Relaxed structures from a DFT study of SiMe2(OMe)2 adsorbed on bare Cu(111)

They can include metastable forms and reference structures, such as a clean host or a free molecule. Learned potentials proposed many of the starting structures, and made any amorphous part.

A slab (C4Cu64H12O2Si), relaxed in r2SCAN+rVV10 with the first 32 atoms held:
83
Lattice="10.07 0 0 -5.035 8.7209 0 0 0 27" pbc="T T F"
Cu 0 1.454 5
Cu 2.518 1.454 5
Cu 5.035 1.454 5
Cu 7.553 1.454 5
Cu -1.259 3.634 5
Cu 1.259 3.634 5
Cu 3.776 3.634 5
Cu 6.294 3.634 5
Cu -2.518 5.814 5
Cu 0 5.814 5
Cu 2.518 5.814 5
Cu 5.035 5.814 5
Cu -3.776 7.994 5
Cu -1.259 7.994 5
Cu 1.259 7.994 5
Cu 3.776 7.994 5
Cu 1.259 0.727 7.056
Cu 3.776 0.727 7.056
Cu 6.294 0.727 7.056
Cu 8.811 0.727 7.056
Cu 0 2.907 7.056
Cu 2.518 2.907 7.056
Cu 5.035 2.907 7.056
Cu 7.553 2.907 7.056
Cu -1.259 5.087 7.056
Cu 1.259 5.087 7.056
Cu 3.776 5.087 7.056
Cu 6.294 5.087 7.056
Cu -2.518 7.267 7.056
Cu 0 7.267 7.056
Cu 2.518 7.267 7.056
Cu 5.035 7.267 7.056
Cu 2.49 0.011 9.111
Cu 4.986 0.016 9.114
Cu 7.518 0.023 9.089
Cu 10.032 0.022 9.087
Cu 1.217 2.199 9.077
Cu 3.74 2.203 9.088
Cu 6.26 2.203 9.092
Cu 8.774 2.201 9.089
Cu -0.041 4.397 9.112
Cu 2.482 4.382 9.087
Cu 4.999 4.384 9.096
Cu 7.514 4.382 9.093
Cu -1.288 6.567 9.143
Cu 1.211 6.556 9.113
Cu 3.742 6.565 9.089
Cu 6.256 6.561 9.091
Cu -0.05 1.479 11.12
Cu 2.462 1.496 11.094
Cu 4.994 1.498 11.11
Cu 7.507 1.482 11.131
Cu -1.317 3.648 11.111
Cu 1.219 3.646 11.094
Cu 3.732 3.662 11.125
Cu 6.243 3.659 11.136
Cu -2.59 5.828 11.115
Cu 2.491 5.839 11.106
Cu 4.984 5.84 11.135
Cu -3.844 8.018 11.107
Cu 1.232 8.033 11.104
Cu 3.73 8.022 11.13
Cu -0.039 5.835 11.215
Cu -1.308 8.031 11.216
H 2.13 0.667 13.549
O -0.034 5.806 13.531
O -1.377 8.021 13.524
H 0.546 3.839 13.563
H 1.73 8.366 13.793
H 3.733 1.345 13.915
H 1.858 5 13.872
C 3.072 0.488 14.073
C 0.805 4.774 14.067
Si -0.31 7.157 14.452
C 1.252 8.105 14.743
H 2.866 0.364 15.14
H 0.64 4.655 15.142
H 6.091 0.315 15.283
H 1.969 7.526 15.33
H -2.071 6.13 15.833
C -1.138 6.659 16.041
H -0.502 6.002 16.637
H -1.368 7.523 16.667

A slab (C4Cu64H12O2Si), relaxed in r2SCAN+rVV10 with the first 32 atoms held:
83
Lattice="10.07 0 0 -5.035 8.7209 0 0 0 27" pbc="T T F"
Cu 0 1.454 5
Cu 2.518 1.454 5
Cu 5.035 1.454 5
Cu 7.553 1.454 5
Cu -1.259 3.634 5
Cu 1.259 3.634 5
Cu 3.776 3.634 5
Cu 6.294 3.634 5
Cu -2.518 5.814 5
Cu 0 5.814 5
Cu 2.518 5.814 5
Cu 5.035 5.814 5
Cu -3.776 7.994 5
Cu -1.259 7.994 5
Cu 1.259 7.994 5
Cu 3.776 7.994 5
Cu 1.259 0.727 7.056
Cu 3.776 0.727 7.056
Cu 6.294 0.727 7.056
Cu 8.811 0.727 7.056
Cu 0 2.907 7.056
Cu 2.518 2.907 7.056
Cu 5.035 2.907 7.056
Cu 7.553 2.907 7.056
Cu -1.259 5.087 7.056
Cu 1.259 5.087 7.056
Cu 3.776 5.087 7.056
Cu 6.294 5.087 7.056
Cu -2.518 7.267 7.056
Cu 0 7.267 7.056
Cu 2.518 7.267 7.056
Cu 5.035 7.267 7.056
Cu 2.48 0.024 9.091
Cu 4.998 0.022 9.094
Cu 7.516 0.023 9.087
Cu 10.03 0.02 9.081
Cu 1.223 2.202 9.088
Cu 3.739 2.202 9.095
Cu 6.255 2.201 9.09
Cu 8.77 2.218 9.116
Cu -0.049 4.375 9.114
Cu 2.482 4.385 9.088
Cu 4.997 4.382 9.087
Cu 7.525 4.388 9.142
Cu -1.307 6.56 9.113
Cu 1.222 6.564 9.086
Cu 3.737 6.565 9.084
Cu 6.266 6.556 9.109
Cu -0.039 1.468 11.099
Cu 2.472 1.484 11.129
Cu 4.984 1.481 11.134
Cu 7.493 1.471 11.112
Cu 6.224 3.649 11.106
Cu 1.23 3.66 11.108
Cu 3.725 3.661 11.129
Cu 2.471 5.843 11.121
Cu 4.968 5.842 11.095
Cu -0.033 5.852 11.099
Cu -3.829 8.037 11.108
Cu -1.306 8.038 11.118
Cu 1.214 8.026 11.121
Cu 3.726 8.023 11.117
Cu -1.3 3.658 11.23
Cu -2.569 5.858 11.209
H -0.715 1.627 13.539
H 0.226 6.494 13.456
H 5.452 6.521 13.516
O -1.283 3.597 13.565
O -2.699 5.82 13.646
H 5.57 4.798 13.931
H 0.574 2.755 14.011
C -0.493 2.534 14.11
C 6.013 5.784 14.098
Si -1.494 5.005 14.428
C 0.036 6.039 14.436
H 0.917 5.446 14.693
H -0.747 2.362 15.159
H 5.952 6.045 15.157
H -0.056 6.853 15.161
H 7.21 3.869 16.171
C -2.027 4.574 16.16
H -1.202 4.131 16.722
H -2.335 5.472 16.7

A slab (C4Cu64H12O2Si), relaxed in r2SCAN+rVV10 with the first 32 atoms held:
83
Lattice="10.07 0 0 -5.035 8.7209 0 0 0 27" pbc="T T F"
Cu 0 1.454 5
Cu 2.518 1.454 5
Cu 5.035 1.454 5
Cu 7.553 1.454 5
Cu -1.259 3.634 5
Cu 1.259 3.634 5
Cu 3.776 3.634 5
Cu 6.294 3.634 5
Cu -2.518 5.814 5
Cu 0 5.814 5
Cu 2.518 5.814 5
Cu 5.035 5.814 5
Cu -3.776 7.994 5
Cu -1.259 7.994 5
Cu 1.259 7.994 5
Cu 3.776 7.994 5
Cu 1.259 0.727 7.056
Cu 3.776 0.727 7.056
Cu 6.294 0.727 7.056
Cu 8.811 0.727 7.056
Cu 0 2.907 7.056
Cu 2.518 2.907 7.056
Cu 5.035 2.907 7.056
Cu 7.553 2.907 7.056
Cu -1.259 5.087 7.056
Cu 1.259 5.087 7.056
Cu 3.776 5.087 7.056
Cu 6.294 5.087 7.056
Cu -2.518 7.267 7.056
Cu 0 7.267 7.056
Cu 2.518 7.267 7.056
Cu 5.035 7.267 7.056
Cu 2.481 0.024 9.088
Cu 4.999 0.023 9.088
Cu 7.526 0.014 9.121
Cu 10.018 0.016 9.123
Cu 1.222 2.202 9.095
Cu 3.735 2.204 9.092
Cu 6.255 2.2 9.088
Cu 8.776 2.204 9.092
Cu -0.037 4.382 9.098
Cu 2.481 4.383 9.095
Cu 4.995 4.38 9.087
Cu 7.515 4.381 9.092
Cu -1.295 6.562 9.094
Cu 1.221 6.558 9.094
Cu 3.736 6.577 9.123
Cu 6.257 6.561 9.089
Cu -0.044 1.493 11.122
Cu 2.47 1.482 11.127
Cu 4.98 1.484 11.109
Cu 7.503 1.496 11.103
Cu -1.307 3.665 11.128
Cu 1.212 3.662 11.131
Cu 3.728 3.66 11.128
Cu 6.246 3.663 11.121
Cu -2.558 5.836 11.119
Cu -0.05 5.839 11.133
Cu 2.461 5.832 11.127
Cu 4.995 5.824 11.101
Cu -3.805 8.022 11.101
Cu -1.307 8.021 11.123
Cu 1.195 8.012 11.107
Cu 3.721 8.024 11.258
H 6.722 1.492 13.466
H -4.107 7.827 13.513
H 5.115 6.263 13.637
O 3.89 7.931 13.63
H 0.907 8.646 13.708
H 0.181 1.751 13.804
C 5.127 7.3 13.989
C 6.552 0.692 14.197
H -1.201 2.802 14.177
C -0.415 2.181 14.622
Si 3.088 8.718 14.875
H 5.959 1.12 15.012
H 5.285 7.311 15.071
H 0.235 2.814 15.226
O 9.114 1.167 15.457
H 2.198 6.689 15.935
C 2.77 7.554 16.279
H 3.686 7.192 16.748
H 2.185 8.057 17.051

A slab (C4Cu64H12O2Si), relaxed in r2SCAN+rVV10 with the first 32 atoms held:
83
Lattice="10.07 0 0 -5.035 8.7209 0 0 0 27" pbc="T T F"
Cu 0 1.454 5
Cu 2.518 1.454 5
Cu 5.035 1.454 5
Cu 7.553 1.454 5
Cu -1.259 3.634 5
Cu 1.259 3.634 5
Cu 3.776 3.634 5
Cu 6.294 3.634 5
Cu -2.518 5.814 5
Cu 0 5.814 5
Cu 2.518 5.814 5
Cu 5.035 5.814 5
Cu -3.776 7.994 5
Cu -1.259 7.994 5
Cu 1.259 7.994 5
Cu 3.776 7.994 5
Cu 1.259 0.727 7.056
Cu 3.776 0.727 7.056
Cu 6.294 0.727 7.056
Cu 8.811 0.727 7.056
Cu 0 2.907 7.056
Cu 2.518 2.907 7.056
Cu 5.035 2.907 7.056
Cu 7.553 2.907 7.056
Cu -1.259 5.087 7.056
Cu 1.259 5.087 7.056
Cu 3.776 5.087 7.056
Cu 6.294 5.087 7.056
Cu -2.518 7.267 7.056
Cu 0 7.267 7.056
Cu 2.518 7.267 7.056
Cu 5.035 7.267 7.056
Cu 2.48 0.024 9.091
Cu 5.01 0.015 9.119
Cu 7.506 0.027 9.142
Cu 10.036 0.02 9.089
Cu 1.225 2.2 9.089
Cu 3.739 2.202 9.089
Cu 6.268 2.195 9.117
Cu 8.765 2.191 9.113
Cu -0.03 4.379 9.08
Cu 2.483 4.379 9.088
Cu 4.994 4.382 9.089
Cu 7.514 4.384 9.09
Cu -1.298 6.564 9.091
Cu 1.226 6.576 9.112
Cu 3.743 6.562 9.088
Cu 6.256 6.563 9.095
Cu -0.025 1.475 11.112
Cu 2.472 1.481 11.133
Cu 4.968 1.493 11.113
Cu -1.295 3.676 11.093
Cu 1.218 3.657 11.121
Cu 3.73 3.66 11.133
Cu 6.238 3.681 11.108
Cu -2.567 5.845 11.129
Cu -0.056 5.827 11.094
Cu 2.488 5.823 11.105
Cu 4.992 5.839 11.136
Cu -3.818 8.02 11.136
Cu -1.323 8.019 11.116
Cu 3.759 8.004 11.11
Cu 7.511 1.491 11.211
Cu 1.21 8.012 11.211
O 7.523 1.531 13.479
H -1.186 3.073 13.547
O 1.233 7.962 13.483
H -0.126 6.42 13.56
H 7.203 3.533 13.925
H 1.56 5.955 13.909
C 7.968 2.765 14.061
C 0.798 6.723 14.063
Si 6.917 0.376 14.5
H 3.994 7.902 14.774
H 4.823 1.573 14.891
H 8.187 2.643 15.127
H 0.597 6.837 15.133
C 5.572 1.113 15.542
C 3.272 8.342 15.468
H 5.07 0.357 16.149
H 8.831 0.366 16.071
H 2.926 7.557 16.144
H 5.949 1.88 16.222

The free adsorbate (C4H12O2Si), relaxed in r2SCAN+rVV10:
19
C4H12O2Si
Si -0.087 -0.054 -0.167
C 1.494 0.905 0.035
H 1.326 1.843 0.571
H 2.236 0.34 0.605
H 1.928 1.147 -0.937
C -0.806 -0.478 1.498
H -0.12 -1.093 2.085
H -1.741 -1.031 1.387
H -1.013 0.419 2.087
C -1.699 2.029 -0.69
O -1.167 0.778 -1.075
H -2.382 2.362 -1.472
H -0.914 2.785 -0.574
H -2.258 1.959 0.249
C 1.077 -2.415 -0.699
O 0.158 -1.405 -1.06
H 1.033 -3.2 -1.454
H 0.832 -2.858 0.272
H 2.103 -2.033 -0.66

A slab (C4Cu64H12O2Si), relaxed in rev-vdW-DF2 with the first 32 atoms held:
83
Lattice="10.204 0 0 -5.102 8.8369 0 0 0 27.3591" pbc="T T F"
Cu 0 1.473 5.066
Cu 2.551 1.473 5.066
Cu 5.102 1.473 5.066
Cu 7.653 1.473 5.066
Cu -1.276 3.682 5.066
Cu 1.276 3.682 5.066
Cu 3.826 3.682 5.066
Cu 6.378 3.682 5.066
Cu -2.551 5.891 5.066
Cu 0 5.891 5.066
Cu 2.551 5.891 5.066
Cu 5.102 5.891 5.066
Cu -3.826 8.1 5.066
Cu -1.276 8.1 5.066
Cu 1.276 8.1 5.066
Cu 3.826 8.1 5.066
Cu 1.276 0.737 7.15
Cu 3.826 0.737 7.15
Cu 6.378 0.737 7.15
Cu 8.928 0.737 7.15
Cu 0 2.946 7.15
Cu 2.551 2.946 7.15
Cu 5.102 2.946 7.15
Cu 7.653 2.946 7.15
Cu -1.276 5.155 7.15
Cu 1.276 5.155 7.15
Cu 3.826 5.155 7.15
Cu 6.378 5.155 7.15
Cu -2.551 7.364 7.15
Cu 0 7.364 7.15
Cu 2.552 7.364 7.15
Cu 5.102 7.364 7.15
Cu 2.526 0.01 9.227
Cu 5.057 0.015 9.23
Cu 7.622 0.021 9.207
Cu 10.169 0.02 9.207
Cu 1.237 2.226 9.196
Cu 3.794 2.231 9.207
Cu 6.347 2.23 9.212
Cu 8.895 2.228 9.209
Cu 2.52 4.438 9.206
Cu 5.069 4.439 9.216
Cu 7.618 4.439 9.212
Cu -0.038 4.452 9.228
Cu 1.232 6.641 9.228
Cu 3.795 6.65 9.209
Cu 6.343 6.646 9.211
Cu -1.302 6.652 9.256
Cu 2.502 1.51 11.241
Cu 1.241 3.693 11.242
Cu 1.252 8.134 11.25
Cu -0.043 1.496 11.271
Cu 5.065 1.511 11.261
Cu 7.613 1.498 11.278
Cu -1.325 3.696 11.261
Cu 3.786 3.707 11.276
Cu 6.333 3.705 11.284
Cu -2.613 5.904 11.267
Cu 2.526 5.913 11.258
Cu 5.057 5.915 11.283
Cu -3.884 8.122 11.258
Cu 3.787 8.125 11.277
Cu -0.034 5.912 11.351
Cu -1.317 8.132 11.352
H 2.227 0.696 13.712
H 0.553 3.916 13.734
O -0.042 5.885 13.799
O -1.388 8.112 13.793
H 1.739 8.477 13.936
C 3.1 0.454 14.337
H 3.798 1.308 14.31
C 0.757 4.818 14.333
H 1.831 5.055 14.255
Si -0.28 7.264 14.707
C 1.302 8.222 14.917
H 2.758 0.281 15.371
H 0.492 4.611 15.383
H 6.232 0.327 15.463
H 2.051 7.642 15.479
H -1.983 6.256 16.206
C -1.042 6.808 16.353
H -0.364 6.178 16.948
H -1.258 7.701 16.958

A slab (C4Cu64H12O2Si), relaxed in vdW-DF2 with the first 32 atoms held:
83
Lattice="10.6168 0 0 -5.3084 9.1944 0 0 0 28.4661" pbc="T T F"
Cu 0 1.533 5.271
Cu 2.655 1.533 5.271
Cu 5.308 1.533 5.271
Cu 7.963 1.533 5.271
Cu -1.327 3.831 5.271
Cu 1.327 3.831 5.271
Cu 3.981 3.831 5.271
Cu 6.636 3.831 5.271
Cu -2.655 6.13 5.271
Cu 0 6.13 5.271
Cu 2.655 6.13 5.271
Cu 5.308 6.13 5.271
Cu -3.981 8.428 5.271
Cu -1.327 8.428 5.271
Cu 1.327 8.428 5.271
Cu 3.981 8.428 5.271
Cu 1.327 0.766 7.439
Cu 3.981 0.766 7.439
Cu 6.636 0.766 7.439
Cu 9.289 0.766 7.439
Cu 0 3.065 7.439
Cu 2.655 3.065 7.439
Cu 5.308 3.065 7.439
Cu 7.963 3.065 7.439
Cu -1.327 5.363 7.439
Cu 1.327 5.363 7.439
Cu 3.981 5.363 7.439
Cu 6.636 5.363 7.439
Cu -2.655 7.662 7.439
Cu 0 7.662 7.439
Cu 2.655 7.662 7.439
Cu 5.308 7.662 7.439
Cu 2.635 0.006 9.594
Cu 5.277 0.01 9.597
Cu 7.941 0.014 9.58
Cu 10.591 0.013 9.581
Cu 1.299 2.309 9.572
Cu 3.959 2.314 9.581
Cu 6.613 2.312 9.585
Cu 9.265 2.311 9.583
Cu -0.028 4.619 9.595
Cu 2.632 4.611 9.58
Cu 5.284 4.611 9.588
Cu 7.937 4.61 9.586
Cu -1.348 6.912 9.615
Cu 1.296 6.905 9.596
Cu 3.959 6.911 9.583
Cu 6.61 6.907 9.584
Cu -0.026 1.544 11.738
Cu 7.939 1.546 11.744
Cu 2.623 1.555 11.713
Cu 5.285 1.554 11.732
Cu -1.358 3.836 11.73
Cu 1.306 3.834 11.713
Cu 3.955 3.844 11.744
Cu 6.607 3.842 11.748
Cu -2.695 6.134 11.735
Cu 2.64 6.141 11.729
Cu 5.279 6.142 11.749
Cu -4.019 8.44 11.725
Cu 1.316 8.449 11.719
Cu 3.957 8.442 11.744
Cu -0.022 6.141 11.784
Cu -1.353 8.445 11.784
H 2.393 0.604 14.431
H 0.596 4.191 14.446
O -0.076 6.133 14.612
O -1.454 8.354 14.607
H 1.679 8.754 14.665
C 3.217 0.367 15.105
H 3.922 1.204 15.11
C 0.761 5.049 15.098
H 1.819 5.326 15.054
Si -0.315 7.525 15.507
C 1.278 8.514 15.655
H 2.819 0.213 16.112
H 0.493 4.774 16.122
H 6.423 0.262 16.187
H 2.046 7.957 16.201
H -1.942 6.53 17.113
C -1.012 7.097 17.207
H -0.306 6.495 17.787
H -1.221 7.997 17.792

The free adsorbate (C4H12O2Si), relaxed in rev-vdW-DF2:
19
C4H12O2Si
Si 0.037 0.126 -0.466
C 1.195 -0.72 -1.655
H 0.639 -1.166 -2.492
H 1.923 -0.007 -2.07
H 1.751 -1.528 -1.158
C -0.965 1.5 -1.226
H -0.31 2.284 -1.634
H -1.62 1.972 -0.48
H -1.595 1.122 -2.045
C -1.952 -0.861 1.075
O -0.926 -1.093 0.117
H -2.323 -1.835 1.423
H -2.796 -0.304 0.632
H -1.577 -0.294 1.944
C 1.736 0.126 1.636
O 0.851 0.848 0.786
H 1.993 0.769 2.489
H 2.668 -0.142 1.108
H 1.271 -0.799 2.017

The free adsorbate (C4H12O2Si), relaxed in vdW-DF2:
19
C4H12O2Si
Si 0.037 0.126 -0.464
C 1.193 -0.728 -1.673
H 0.632 -1.171 -2.499
H 1.912 -0.02 -2.093
H 1.752 -1.531 -1.188
C -0.96 1.518 -1.235
H -0.301 2.294 -1.631
H -1.617 1.989 -0.5
H -1.58 1.148 -2.055
C -1.996 -0.892 1.082
O -0.94 -1.097 0.118
H -2.379 -1.871 1.367
H -2.812 -0.304 0.649
H -1.624 -0.379 1.974
C 1.777 0.145 1.665
O 0.868 0.851 0.791
H 2.076 0.832 2.456
H 2.669 -0.18 1.122
H 1.296 -0.73 2.114
